Relaxed structures from a DFT study of these cases:
- HfCl4 adsorbed on a full inhibitor layer of pyrrole (bound by pyrrole → C4H4N* + ½ H2; 4.7 per nm²) on bare W(110)
- the reaction [C4H3N]H* + HfCl4 → [C4H3N]HfCl3* + HCl at a full inhibitor layer of pyrrole (bound by pyrrole → C4H4N* + ½ H2; 4.7 per nm²) on bare W(110)
- the reaction HfCl4 → HfCl3* + Cl* at a full inhibitor layer of pyrrole (bound by pyrrole → C4H4N* + ½ H2; 4.7 per nm²) on bare W(110)
- HfCl4 adsorbed on a full inhibitor layer of pyrrole (bound by pyrrole → C4H4N* + ½ H2; 4.7 per nm²), less one molecule per cell, on bare W(110)

They can include metastable forms and reference structures, such as a clean host or a free molecule. Learned potentials proposed many of the starting structures, and made any amorphous part.

A slab (C28Cl4H28HfN7W84), relaxed in r2SCAN+rVV10 with the first 42 atoms held:
152
Lattice="12.9382 0 0 -5.9863 11.47 0 0 0 27.5" pbc="T T F"
W 3.862 0.273 6
W 11.586 0.819 6
W 6.373 1.365 6
W 1.159 1.912 6
W 8.883 2.458 6
W 3.669 3.004 6
W -1.545 3.55 6
W 6.179 4.096 6
W 0.965 4.643 6
W 8.69 5.189 6
W 3.476 5.735 6
W -1.738 6.281 6
W 5.986 6.827 6
W 0.772 7.374 6
W 8.497 7.92 6
W 3.283 8.466 6
W -1.931 9.012 6
W 5.793 9.558 6
W 0.579 10.104 6
W -4.635 10.651 6
W 3.09 11.197 6
W 0 0 8.235
W 7.724 0.546 8.235
W 2.51 1.092 8.235
W 10.235 1.639 8.235
W 5.021 2.185 8.235
W -0.193 2.731 8.235
W 7.531 3.277 8.235
W 2.317 3.823 8.235
W 10.042 4.37 8.235
W 4.828 4.916 8.235
W -0.386 5.462 8.235
W 7.338 6.008 8.235
W 2.124 6.554 8.235
W -3.09 7.101 8.235
W 4.635 7.647 8.235
W -0.579 8.193 8.235
W 7.145 8.739 8.235
W 1.931 9.285 8.235
W -3.283 9.832 8.235
W 4.441 10.378 8.235
W -0.772 10.924 8.235
W 3.857 0.276 10.445
W 8.87 2.453 10.434
W 0.961 4.642 10.428
W -1.729 6.292 10.448
W 11.574 0.818 10.458
W 6.379 1.37 10.466
W 1.144 1.907 10.478
W 3.659 3.006 10.451
W -1.542 3.555 10.483
W 6.169 4.091 10.486
W 8.691 5.169 10.48
W 3.48 5.745 10.493
W 6.001 6.823 10.481
W 0.777 7.361 10.486
W 8.491 7.917 10.467
W 3.298 8.468 10.468
W -1.931 8.999 10.473
W 5.785 9.532 10.488
W 0.571 10.097 10.451
W -4.636 10.639 10.461
W 3.09 11.18 10.479
W 7.736 0.588 12.611
W 2.294 3.808 12.635
W 10.02 4.356 12.56
W 2.133 6.526 12.589
W -3.266 9.869 12.638
W -0.792 10.894 12.629
W 2.492 1.074 12.694
W 10.212 1.618 12.654
W 4.98 2.161 12.686
W -0.191 2.791 12.664
W 4.873 4.919 12.674
W 7.349 5.975 12.735
W -3.077 7.09 12.678
W -0.553 8.175 12.726
W 7.139 8.681 12.664
W 1.912 9.281 12.709
W 4.451 10.361 12.73
W 6.93 11.457 12.682
W 7.544 3.26 12.837
W -0.384 5.447 12.769
W 4.598 7.615 12.841
C -0.745 1.593 14.312
C 4.233 3.681 14.315
C -3.742 8.693 14.334
C 1.165 10.903 14.296
N -0.284 10.82 14.647
C 10.471 0.054 14.735
N 10.759 1.474 14.679
C 2.358 2.33 14.736
N 2.778 3.694 14.655
C 7.492 7.112 14.738
N 7.758 8.54 14.681
C -0.603 9.408 14.706
C -0.109 0.354 14.785
C 3.548 1.512 14.821
C 4.73 2.379 14.804
C 8.8 6.446 14.811
C -3.108 7.463 14.818
C 0.664 8.676 14.797
C 1.747 9.659 14.8
C 5.772 10.834 14.786
C -0.378 5.176 14.916
C 7.667 3.189 15.007
C 4.337 7.351 15.015
H 8.138 1.152 15.214
H 4.57 5.247 15.233
H 3.507 0.547 15.312
H 1.449 2.154 15.295
H 10.657 4.32 15.269
H 8.896 5.494 15.308
H -2.164 7.338 15.331
H 0.725 7.742 15.335
H -1.464 9.171 15.315
H 5.851 9.883 15.279
H 0.757 0.28 15.428
H 10.415 2.041 15.448
H 2.428 4.33 15.371
H 6.672 6.855 15.395
H 3.663 11.247 15.386
H -0.585 11.413 15.416
H 5.559 2.274 15.491
H 7.461 9.076 15.494
H 2.574 9.562 15.48
N 8.056 2.041 15.704
N -1.424 4.664 15.675
H 1.558 5.937 15.692
N 4.439 6.147 15.712
H 6.818 5.024 15.891
C 0.609 5.45 15.891
C 7.226 4.043 16.038
H 4.227 9.356 15.965
C 4.301 8.293 16.072
C 7.827 2.139 17.044
C -1.132 4.587 17.005
C 4.483 6.303 17.058
C 0.144 5.087 17.174
C 7.331 3.405 17.289
C 4.399 7.655 17.323
Cl -3.89 10.475 17.422
H 8.034 1.314 17.71
H -1.846 4.198 17.715
H 4.571 5.45 17.715
H 0.664 5.197 18.113
Cl -0.881 8.295 18.067
Cl 8.527 6.776 18.153
H 7.079 3.814 18.255
H 4.397 8.121 18.296
Hf -3.102 8.622 18.563
Cl -3.25 9.09 20.81

A slab (C28Cl4H28HfN7W84), relaxed in r2SCAN+rVV10 with the first 42 atoms held:
152
Lattice="12.9382 0 0 -5.9863 11.47 0 0 0 27.5" pbc="T T F"
W 3.862 0.273 6
W 11.586 0.819 6
W 6.373 1.365 6
W 1.159 1.912 6
W 8.883 2.458 6
W 3.669 3.004 6
W -1.545 3.55 6
W 6.179 4.096 6
W 0.965 4.643 6
W 8.69 5.189 6
W 3.476 5.735 6
W -1.738 6.281 6
W 5.986 6.827 6
W 0.772 7.374 6
W 8.497 7.92 6
W 3.283 8.466 6
W -1.931 9.012 6
W 5.793 9.558 6
W 0.579 10.104 6
W -4.635 10.651 6
W 3.09 11.197 6
W 0 0 8.235
W 7.724 0.546 8.235
W 2.51 1.092 8.235
W 10.235 1.639 8.235
W 5.021 2.185 8.235
W -0.193 2.731 8.235
W 7.531 3.277 8.235
W 2.317 3.823 8.235
W 10.042 4.37 8.235
W 4.828 4.916 8.235
W -0.386 5.462 8.235
W 7.338 6.008 8.235
W 2.124 6.554 8.235
W -3.09 7.101 8.235
W 4.635 7.647 8.235
W -0.579 8.193 8.235
W 7.145 8.739 8.235
W 1.931 9.285 8.235
W -3.283 9.832 8.235
W 4.441 10.378 8.235
W -0.772 10.924 8.235
W 3.858 0.28 10.446
W 8.872 2.454 10.439
W -1.722 6.293 10.448
W 0.571 10.103 10.449
W 11.58 0.822 10.47
W 6.378 1.371 10.469
W 1.139 1.901 10.484
W 3.65 3.007 10.456
W -1.546 3.536 10.489
W 6.17 4.089 10.487
W 0.944 4.63 10.454
W 8.692 5.169 10.485
W 3.48 5.745 10.491
W 6.003 6.82 10.48
W 0.79 7.377 10.465
W 8.492 7.918 10.464
W 3.301 8.467 10.464
W -1.928 9.004 10.466
W 5.787 9.524 10.483
W -4.635 10.641 10.454
W 3.089 11.18 10.475
W 7.74 0.577 12.619
W 10.028 4.34 12.565
W -0.383 5.506 12.626
W 2.132 6.533 12.58
W -3.258 9.878 12.627
W -0.79 10.896 12.633
W 2.472 1.079 12.684
W 10.211 1.604 12.657
W 4.977 2.151 12.69
W 2.291 3.82 12.651
W 4.882 4.916 12.67
W 7.351 5.976 12.732
W -3.076 7.102 12.666
W -0.558 8.179 12.719
W 7.141 8.672 12.661
W 1.906 9.28 12.701
W 4.434 10.331 12.722
W 6.906 11.444 12.665
W -0.2 2.833 12.828
W 7.557 3.256 12.837
W 4.592 7.609 12.849
C 12.169 1.451 14.309
C 4.265 3.668 14.306
C -3.72 8.701 14.33
C 1.177 10.876 14.306
C -0.771 4.24 14.504
N 10.74 1.328 14.693
C 2.37 2.321 14.718
N 2.804 3.696 14.668
C 7.48 7.158 14.729
N 7.78 8.575 14.67
C -0.583 9.36 14.715
N -0.275 10.779 14.655
C 4.487 11.376 14.745
C -0.115 0.241 14.789
C 3.573 1.5 14.792
C 4.752 2.368 14.806
C 8.766 6.461 14.783
C -3.11 7.453 14.8
C 0.693 8.645 14.81
C 1.762 9.633 14.805
C 5.78 10.713 14.803
H 10.143 3.569 14.903
C 7.66 3.178 15.015
C 4.336 7.336 15.038
H 8.15 1.146 15.24
N -1.989 4.113 15.215
H 4.596 5.229 15.21
H 1.012 5.365 15.161
H 3.532 0.532 15.276
H 1.486 2.133 15.315
H 8.842 5.502 15.262
H -2.19 7.313 15.349
H 0.781 7.704 15.336
H -1.442 9.117 15.325
H 5.858 9.746 15.261
H 0.798 0.172 15.363
C -0.003 5.065 15.36
H 6.654 6.911 15.383
H 2.618 9.516 15.442
H 3.668 11.099 15.398
H -0.57 11.36 15.435
H 10.464 1.841 15.527
H 5.576 2.251 15.496
H 2.564 4.283 15.461
H 7.489 9.124 15.476
N 8.059 2.039 15.722
N 4.443 6.117 15.708
H 6.815 5.022 15.883
C 7.23 4.043 16.039
H 4.227 9.318 16.047
C 4.297 8.252 16.118
C -1.956 4.762 16.411
C -0.736 5.383 16.528
C 7.848 2.153 17.065
H 10.134 4.721 17.078
C 4.493 6.241 17.06
C 7.35 3.42 17.299
H -0.393 5.963 17.37
C 4.399 7.585 17.354
Cl -4.119 10.707 17.57
H 8.067 1.339 17.739
H 4.596 5.374 17.694
Cl 8.428 6.985 18.116
Cl -1.043 8.647 18.218
H 7.104 3.84 18.262
H 4.401 8.031 18.337
Hf -3.295 8.856 18.671
Cl -3.537 9.216 20.928

A slab (C28H28N7W84), relaxed in r2SCAN+rVV10 with the first 42 atoms held:
147
Lattice="12.9382 0 0 -5.9863 11.47 0 0 0 25" pbc="T T F"
W 3.862 0.273 6
W 11.586 0.819 6
W 6.373 1.365 6
W 1.159 1.912 6
W 8.883 2.458 6
W 3.669 3.004 6
W -1.545 3.55 6
W 6.179 4.096 6
W 0.965 4.643 6
W 8.69 5.189 6
W 3.476 5.735 6
W -1.738 6.281 6
W 5.986 6.827 6
W 0.772 7.374 6
W 8.497 7.92 6
W 3.283 8.466 6
W -1.931 9.012 6
W 5.793 9.558 6
W 0.579 10.104 6
W -4.635 10.651 6
W 3.09 11.197 6
W 0 0 8.235
W 7.724 0.546 8.235
W 2.51 1.092 8.235
W 10.235 1.639 8.235
W 5.021 2.185 8.235
W -0.193 2.731 8.235
W 7.531 3.277 8.235
W 2.317 3.823 8.235
W 10.042 4.37 8.235
W 4.828 4.916 8.235
W -0.386 5.462 8.235
W 7.338 6.008 8.235
W 2.124 6.554 8.235
W -3.09 7.101 8.235
W 4.635 7.647 8.235
W -0.579 8.193 8.235
W 7.145 8.739 8.235
W 1.931 9.285 8.235
W -3.283 9.832 8.235
W 4.441 10.378 8.235
W -0.772 10.924 8.235
W 3.858 0.275 10.444
W 8.871 2.453 10.434
W 0.961 4.642 10.428
W -1.73 6.292 10.448
W 11.574 0.818 10.458
W 6.379 1.37 10.466
W 1.145 1.907 10.477
W 3.659 3.005 10.451
W -1.542 3.554 10.483
W 6.169 4.091 10.485
W 8.69 5.169 10.481
W 3.48 5.745 10.493
W 6 6.823 10.481
W 0.776 7.361 10.486
W 8.491 7.917 10.466
W 3.297 8.468 10.467
W -1.931 8.998 10.474
W 5.785 9.533 10.488
W 0.57 10.096 10.45
W -4.636 10.639 10.46
W 3.09 11.18 10.479
W 7.737 0.591 12.611
W 2.294 3.808 12.634
W 10.022 4.356 12.561
W 2.134 6.526 12.589
W -3.267 9.869 12.637
W -0.791 10.892 12.63
W 2.494 1.073 12.692
W 10.213 1.617 12.656
W 4.981 2.16 12.686
W -0.189 2.788 12.666
W 4.874 4.918 12.675
W 7.347 5.974 12.733
W -3.077 7.089 12.678
W -0.554 8.173 12.732
W 7.139 8.68 12.663
W 1.909 9.281 12.706
W 4.452 10.361 12.729
W 6.931 11.457 12.685
W 7.544 3.26 12.835
W -0.382 5.444 12.766
W 4.598 7.615 12.838
C -0.738 1.586 14.316
C 4.23 3.676 14.315
C -3.748 8.697 14.335
C 1.163 10.908 14.293
N -0.284 10.822 14.649
C 10.469 0.055 14.733
N 10.764 1.473 14.681
C 2.352 2.329 14.735
N 2.774 3.693 14.655
C 7.49 7.114 14.743
N 7.75 8.542 14.68
C -0.6 9.411 14.721
C -0.107 0.342 14.788
C 3.54 1.51 14.826
C 4.724 2.374 14.804
C 8.797 6.453 14.824
C -3.11 7.468 14.813
C 0.667 8.682 14.804
C 1.749 9.665 14.796
C 5.766 10.827 14.779
C -0.361 5.173 14.91
C 7.661 3.193 15.004
C 4.327 7.35 15.011
H 8.151 1.163 15.221
H 4.549 5.245 15.225
H 3.497 0.546 15.318
H 1.439 2.154 15.286
H 10.669 4.343 15.285
H 8.894 5.499 15.316
H 0.732 7.748 15.342
H -1.458 9.171 15.336
H 5.837 9.873 15.269
H 0.754 0.262 15.441
H 2.425 4.329 15.372
H 6.664 6.855 15.392
H -2.183 7.358 15.357
H 3.66 11.248 15.383
H -0.583 11.424 15.411
H 10.423 2.04 15.451
H 5.553 2.27 15.492
H 7.447 9.078 15.489
H 2.58 9.57 15.47
N 8.062 2.053 15.707
N -1.413 4.697 15.682
H 1.573 5.962 15.662
N 4.415 6.145 15.705
H 6.793 5.023 15.877
C 0.618 5.494 15.878
C 7.213 4.048 16.031
H 4.221 9.354 15.967
C 4.287 8.29 16.07
C 7.835 2.156 17.047
C -1.14 4.704 17.018
C 4.443 6.296 17.053
C 0.133 5.216 17.174
C 7.328 3.419 17.286
C 4.364 7.648 17.32
H 8.052 1.338 17.718
H -1.862 4.355 17.74
H 4.518 5.44 17.707
H 0.643 5.376 18.111
H 7.073 3.832 18.25
H 4.354 8.111 18.295

A slab (C28Cl4H28HfN7W84), relaxed in r2SCAN+rVV10 with the first 42 atoms held:
152
Lattice="12.9382 0 0 -5.9863 11.47 0 0 0 27.5" pbc="T T F"
W 3.862 0.273 6
W 11.586 0.819 6
W 6.373 1.365 6
W 1.159 1.912 6
W 8.883 2.458 6
W 3.669 3.004 6
W -1.545 3.55 6
W 6.179 4.096 6
W 0.965 4.643 6
W 8.69 5.189 6
W 3.476 5.735 6
W -1.738 6.281 6
W 5.986 6.827 6
W 0.772 7.374 6
W 8.497 7.92 6
W 3.283 8.466 6
W -1.931 9.012 6
W 5.793 9.558 6
W 0.579 10.104 6
W -4.635 10.651 6
W 3.09 11.197 6
W 0 0 8.235
W 7.724 0.546 8.235
W 2.51 1.092 8.235
W 10.235 1.639 8.235
W 5.021 2.185 8.235
W -0.193 2.731 8.235
W 7.531 3.277 8.235
W 2.317 3.823 8.235
W 10.042 4.37 8.235
W 4.828 4.916 8.235
W -0.386 5.462 8.235
W 7.338 6.008 8.235
W 2.124 6.554 8.235
W -3.09 7.101 8.235
W 4.635 7.647 8.235
W -0.579 8.193 8.235
W 7.145 8.739 8.235
W 1.931 9.285 8.235
W -3.283 9.832 8.235
W 4.441 10.378 8.235
W -0.772 10.924 8.235
W 8.874 2.453 10.43
W 3.861 0.276 10.466
W 11.588 0.819 10.465
W 6.372 1.375 10.464
W 1.14 1.902 10.484
W 3.648 3.007 10.456
W -1.536 3.54 10.491
W 6.17 4.087 10.479
W 0.942 4.645 10.48
W 8.69 5.173 10.478
W 3.485 5.745 10.476
W -1.732 6.285 10.453
W 5.998 6.823 10.478
W 0.781 7.377 10.472
W 8.492 7.913 10.478
W 3.298 8.465 10.466
W -1.943 9.009 10.455
W 5.798 9.523 10.484
W 0.576 10.106 10.456
W -4.623 10.64 10.464
W 3.097 11.185 10.463
W 10.017 4.341 12.53
W 7.749 0.563 12.591
W 10.22 1.591 12.649
W 2.288 3.816 12.642
W 4.871 4.93 12.65
W 2.126 6.607 12.621
W -0.564 8.189 12.585
W 2.484 1.07 12.697
W 4.986 2.166 12.688
W -0.412 5.436 12.725
W 7.334 5.963 12.709
W -3.074 7.101 12.704
W 7.142 8.681 12.657
W 1.917 9.333 12.669
W -3.22 9.84 12.662
W 4.445 10.326 12.7
W -0.771 10.843 12.656
W 6.935 11.442 12.67
W -0.212 2.815 12.831
W 7.546 3.239 12.832
W 4.572 7.618 12.871
C 12.163 1.437 14.303
C 4.232 3.7 14.265
C 1.188 10.928 14.319
C -3.697 8.643 14.436
Cl 0.481 6.99 14.52
C -0.867 4.197 14.632
N 10.735 1.318 14.681
C 2.335 2.386 14.719
H 9.963 3.614 14.675
N 2.788 3.75 14.652
C 8.679 6.321 14.72
C 7.424 7.066 14.691
N 7.764 8.485 14.708
C 4.487 11.369 14.737
C -0.117 0.235 14.796
C 3.521 1.54 14.77
C 4.719 2.405 14.788
C 5.776 10.706 14.804
N -0.144 11.143 14.847
H -2.105 7.024 14.948
C -3.166 7.289 14.902
H 5.628 0.662 14.969
C 7.62 3.153 15.012
C 4.332 7.368 15.053
H 2.699 9.472 15.079
C 1.706 9.877 15.118
H 8.246 1.155 15.217
N 10.762 4.053 15.157
H 4.576 5.261 15.195
H 8.709 5.359 15.2
H 3.482 0.595 15.297
H 1.449 2.206 15.315
H 6.6 6.825 15.347
H 5.834 9.745 15.28
H 0.77 0.181 15.411
H 2.584 4.379 15.421
H 3.668 11.088 15.39
H 10.46 1.85 15.503
H 7.357 9.024 15.471
H 5.441 2.381 15.599
N 8.032 2.014 15.709
N 4.408 6.138 15.705
C -0.115 4.431 15.805
H 0.927 4.686 15.82
H 6.702 4.957 15.902
C 7.134 3.983 16.043
C -0.338 10.309 15.966
C 4.234 8.266 16.146
H 4.158 9.334 16.1
C 0.758 9.522 16.119
C 10.724 4.173 16.507
H -1.165 10.507 16.631
Hf -3.242 8.569 16.751
C -0.924 4.417 16.943
H 0.907 8.778 16.885
C 7.773 2.087 17.045
H 9.791 4.068 17.044
C 4.366 6.237 17.059
C 7.228 3.332 17.29
Cl -3.705 10.824 17.299
C 4.251 7.575 17.371
H 8 1.263 17.706
H 4.441 5.36 17.685
Cl 7.96 7.515 17.878
H -0.621 4.587 17.963
Cl -1.423 7.85 18.009
H 6.94 3.724 18.254
H 4.204 8.003 18.36

A slab (C28Cl4H28HfN7W84), relaxed in r2SCAN+rVV10 with the first 42 atoms held:
152
Lattice="12.9382 0 0 -5.9863 11.47 0 0 0 27.5" pbc="T T F"
W 3.862 0.273 6
W 11.586 0.819 6
W 6.373 1.365 6
W 1.159 1.912 6
W 8.883 2.458 6
W 3.669 3.004 6
W -1.545 3.55 6
W 6.179 4.096 6
W 0.965 4.643 6
W 8.69 5.189 6
W 3.476 5.735 6
W -1.738 6.281 6
W 5.986 6.827 6
W 0.772 7.374 6
W 8.497 7.92 6
W 3.283 8.466 6
W -1.931 9.012 6
W 5.793 9.558 6
W 0.579 10.104 6
W -4.635 10.651 6
W 3.09 11.197 6
W 0 0 8.235
W 7.724 0.546 8.235
W 2.51 1.092 8.235
W 10.235 1.639 8.235
W 5.021 2.185 8.235
W -0.193 2.731 8.235
W 7.531 3.277 8.235
W 2.317 3.823 8.235
W 10.042 4.37 8.235
W 4.828 4.916 8.235
W -0.386 5.462 8.235
W 7.338 6.008 8.235
W 2.124 6.554 8.235
W -3.09 7.101 8.235
W 4.635 7.647 8.235
W -0.579 8.193 8.235
W 7.145 8.739 8.235
W 1.931 9.285 8.235
W -3.283 9.832 8.235
W 4.441 10.378 8.235
W -0.772 10.924 8.235
W 8.873 2.453 10.429
W -1.732 6.284 10.448
W -1.941 9.009 10.45
W 3.861 0.277 10.464
W 11.589 0.815 10.467
W 6.373 1.374 10.464
W 1.139 1.903 10.486
W 3.648 3.007 10.456
W -1.538 3.538 10.489
W 6.17 4.087 10.48
W 0.941 4.646 10.48
W 8.686 5.174 10.479
W 3.483 5.746 10.479
W 5.994 6.819 10.476
W 0.781 7.379 10.474
W 8.49 7.92 10.473
W 3.298 8.465 10.47
W 5.801 9.52 10.494
W 0.577 10.108 10.455
W -4.623 10.647 10.458
W 3.099 11.182 10.467
W 10.022 4.343 12.53
W 7.748 0.565 12.594
W 10.216 1.588 12.642
W 2.285 3.814 12.641
W 2.127 6.609 12.627
W -0.568 8.193 12.582
W 7.142 8.668 12.62
W -0.771 10.847 12.65
W 2.476 1.07 12.697
W 4.981 2.168 12.687
W 4.874 4.932 12.65
W -0.415 5.436 12.718
W 7.333 5.979 12.712
W -3.082 7.097 12.689
W 1.913 9.337 12.675
W -3.222 9.846 12.652
W 4.445 10.317 12.719
W 6.933 11.437 12.681
W -0.217 2.815 12.833
W 7.544 3.243 12.826
W 4.567 7.616 12.883
C 12.14 1.437 14.298
C 4.228 3.7 14.262
C 1.183 10.933 14.329
C -3.646 8.663 14.407
Cl 0.466 6.987 14.512
C -0.888 4.187 14.612
N 10.711 1.318 14.679
C 2.325 2.392 14.711
H 9.934 3.606 14.651
N 2.783 3.755 14.65
C 8.655 6.376 14.705
C 7.41 7.17 14.693
C 12.8 0.253 14.826
C 3.512 1.541 14.764
C 4.711 2.405 14.787
H 7.276 9.346 14.823
N -0.155 11.145 14.838
C 4.472 11.367 14.766
C -3.142 7.306 14.852
N 7.883 8.533 14.937
C 5.76 10.727 14.898
H 5.607 0.663 14.952
C 7.606 3.174 15.003
N 10.73 4.067 15.124
C 4.295 7.351 15.054
H 2.672 9.465 15.09
C 1.682 9.876 15.125
H 8.223 1.175 15.232
H 4.565 5.249 15.202
H 8.665 5.416 15.193
H -2.136 7.036 15.153
H 3.469 0.598 15.297
H 1.442 2.214 15.312
H 6.588 6.902 15.343
H 0.758 0.225 15.428
H 2.582 4.382 15.421
H 5.815 9.794 15.441
H 3.638 11.095 15.402
H 10.44 1.863 15.494
H 5.429 2.379 15.601
N 8.012 2.041 15.714
N 4.374 6.122 15.709
C -0.148 4.436 15.789
H 0.897 4.676 15.811
H 6.687 4.989 15.87
C -0.371 10.306 15.945
C 7.116 4.016 16.023
C 4.157 8.247 16.145
H 4.084 9.314 16.097
C 0.715 9.512 16.109
C 10.679 4.218 16.472
H -1.248 10.441 16.556
Hf -3.642 8.562 16.75
C -0.972 4.456 16.917
H 0.839 8.754 16.867
C 7.747 2.129 17.048
H 9.741 4.132 17.002
C 4.285 6.219 17.059
C 7.203 3.378 17.277
C 4.142 7.556 17.368
Cl -3.803 10.83 17.354
H 7.968 1.312 17.719
H 4.36 5.345 17.688
H -0.68 4.648 17.937
Cl -1.726 7.84 17.903
Cl 7.658 7.466 17.998
H 6.914 3.782 18.235
H 4.069 7.983 18.356

A slab (C28Cl3H27HfN7W84), relaxed in r2SCAN+rVV10 with the first 42 atoms held:
150
Lattice="12.9382 0 0 -5.9863 11.47 0 0 0 27.5" pbc="T T F"
W 3.862 0.273 6
W 11.586 0.819 6
W 6.373 1.365 6
W 1.159 1.912 6
W 8.883 2.458 6
W 3.669 3.004 6
W -1.545 3.55 6
W 6.179 4.096 6
W 0.965 4.643 6
W 8.69 5.189 6
W 3.476 5.735 6
W -1.738 6.281 6
W 5.986 6.827 6
W 0.772 7.374 6
W 8.497 7.92 6
W 3.283 8.466 6
W -1.931 9.012 6
W 5.793 9.558 6
W 0.579 10.104 6
W -4.635 10.651 6
W 3.09 11.197 6
W 0 0 8.235
W 7.724 0.546 8.235
W 2.51 1.092 8.235
W 10.235 1.639 8.235
W 5.021 2.185 8.235
W -0.193 2.731 8.235
W 7.531 3.277 8.235
W 2.317 3.823 8.235
W 10.042 4.37 8.235
W 4.828 4.916 8.235
W -0.386 5.462 8.235
W 7.338 6.008 8.235
W 2.124 6.554 8.235
W -3.09 7.101 8.235
W 4.635 7.647 8.235
W -0.579 8.193 8.235
W 7.145 8.739 8.235
W 1.931 9.285 8.235
W -3.283 9.832 8.235
W 4.441 10.378 8.235
W -0.772 10.924 8.235
W 3.861 0.272 10.435
W 8.878 2.46 10.44
W 3.664 3.008 10.441
W 0.954 4.642 10.435
W -1.734 6.286 10.45
W 0.569 10.099 10.448
W 11.572 0.814 10.459
W 6.385 1.377 10.461
W 1.14 1.905 10.469
W -1.55 3.551 10.493
W 6.173 4.095 10.485
W 8.695 5.165 10.493
W 3.48 5.744 10.498
W 5.998 6.82 10.484
W 0.772 7.364 10.495
W 8.492 7.916 10.465
W 3.287 8.461 10.465
W -1.934 8.997 10.474
W 5.783 9.535 10.488
W -4.639 10.638 10.457
W 3.091 11.184 10.478
W 7.751 0.601 12.598
W -0.193 2.777 12.649
W 2.304 3.788 12.615
W 10.045 4.369 12.605
W 2.139 6.541 12.61
W -3.286 9.882 12.635
W -0.793 10.899 12.616
W 2.494 1.065 12.659
W 10.214 1.623 12.703
W 4.989 2.173 12.661
W 4.866 4.921 12.685
W -0.364 5.433 12.741
W 7.349 5.972 12.739
W -3.07 7.096 12.687
W -0.571 8.2 12.73
W 7.139 8.682 12.655
W 1.891 9.279 12.713
W 4.455 10.342 12.683
W 6.951 11.463 12.713
W 7.552 3.265 12.854
W 4.598 7.612 12.856
C 4.209 3.663 14.314
C -3.817 8.726 14.317
C 1.191 10.938 14.285
C -0.766 1.583 14.372
C 10.391 0.058 14.644
N 2.753 3.613 14.634
N -0.255 10.936 14.623
N 10.685 1.469 14.724
C 2.388 2.234 14.685
N 7.698 8.52 14.682
C -0.659 9.558 14.708
C 5.68 10.781 14.667
C 12.772 0.269 14.803
C 3.596 1.465 14.795
C 4.74 2.368 14.782
C 0.152 5.646 14.821
C 7.507 7.081 14.757
C -3.121 7.539 14.807
C 0.562 8.763 14.789
C 1.708 9.672 14.8
C 8.837 6.475 14.856
C 7.636 3.196 15.007
H 2.346 6.033 14.96
C 4.441 7.414 15.044
H 8.131 1.162 15.246
H 1.494 2.005 15.232
H 5.726 9.83 15.164
H 3.572 0.496 15.275
H 4.679 5.305 15.252
H 8.972 5.519 15.343
H -1.53 9.366 15.32
H 3.57 11.207 15.257
H 5.453 0.107 15.36
H 2.361 4.231 15.355
H 6.694 6.796 15.406
H -2.199 7.537 15.366
H 0.586 7.851 15.353
H 0.632 0.146 15.529
H 5.573 2.272 15.46
C 1.383 5.921 15.457
H 7.375 9.045 15.492
H 2.526 9.521 15.483
N 7.927 2.033 15.723
N 4.605 6.209 15.728
H 6.742 5.035 15.829
H -1.738 5.565 15.754
N -0.759 5.773 15.855
C 7.089 4.037 16
H 4.212 9.401 16.039
C 4.354 8.341 16.113
Hf 11.526 2.213 16.512
C 1.178 6.233 16.818
C 7.521 2.098 17.016
C -0.175 6.1 17.044
C 4.639 6.352 17.077
C 7.009 3.366 17.229
Cl 10.198 3.942 17.34
Cl 0.698 2.767 17.421
C 4.495 7.694 17.355
H 1.93 6.505 17.541
H 7.666 1.268 17.691
H 4.752 5.494 17.723
Cl 10.933 0.413 17.878
H -0.75 6.149 17.954
H 6.655 3.757 18.17
H 4.479 8.155 18.331
